Relaxed crystal structures

Sc2Te3 (Fddd), no spin, relaxed in r2SCAN:
{"group": "Fddd", "origin": 2, "cell": {"a": 11.74, "b": 8.322, "c": 24.849}, "sites": [["Sc", "16g", 0.125, 0.125, 0.0428], ["Sc", "16g", 0.125, 0.125, 0.375], ["Te", "16f", 0.125, 0.3752, 0.125], ["Te", "32h", 0.3739, 0.1272, 0.0425]]}

Sc6MnSb2 (P-62m), relaxed in r2SCAN:
{"group": "P-62m", "cell": {"a": 7.59, "c": 4.122}, "sites": [["Sc", "3f", 0.4004, 0, 0], ["Sc", "3g", 0.7629, 0, 0.5], ["Mn", "1a", 0, 0, 0], ["Sb", "2d", "1/3", "2/3", 0.5]]}

Sc5As4Te (Immm), relaxed in r2SCAN:
{"group": "Immm", "cell": {"a": 3.915, "b": 5.574, "c": 19.673}, "sites": [["Sc", "2a", 0, 0, 0], ["Sc", "4i", 0, 0, 0.1982], ["Sc", "4i", 0, 0, 0.3873], ["As", "4j", 0.5, 0, 0.0997], ["As", "4j", 0.5, 0, 0.2963], ["Te", "2d", 0.5, 0, 0.5]]}

Sc5As4Te (R-3m), relaxed in r2SCAN:
{"group": "R-3m", "cell": {"a": 3.923, "c": 48.311}, "sites": [["Te", "3a", 0, 0, 0], ["Sc", "6c", 0, 0, 0.1032], ["As", "6c", 0, 0, 0.1989], ["Sc", "6c", 0, 0, 0.293], ["As", "6c", 0, 0, 0.403], ["Sc", "3b", 0, 0, 0.5]]}

Sc5As4Te (P63/mmc), relaxed in r2SCAN:
{"group": "P6_3/mmc", "cell": {"a": 3.925, "c": 32.134}, "sites": [["Sc", "2a", 0, 0, 0], ["As", "4f", "1/3", "2/3", 0.0485], ["Sc", "4f", "1/3", "2/3", 0.5955], ["As", "4e", 0, 0, 0.1457], ["Sc", "4f", "1/3", "2/3", 0.1898], ["Te", "2d", "1/3", "2/3", 0.75]]}

Sc6MnAs2 (P-62m), relaxed in r2SCAN:
{"group": "P-62m", "cell": {"a": 7.275, "c": 4.028}, "sites": [["Sc", "3f", 0.4106, 0, 0], ["Sc", "3g", 0.7538, 0, 0.5], ["Mn", "1a", 0, 0, 0], ["As", "2d", "1/3", "2/3", 0.5]]}
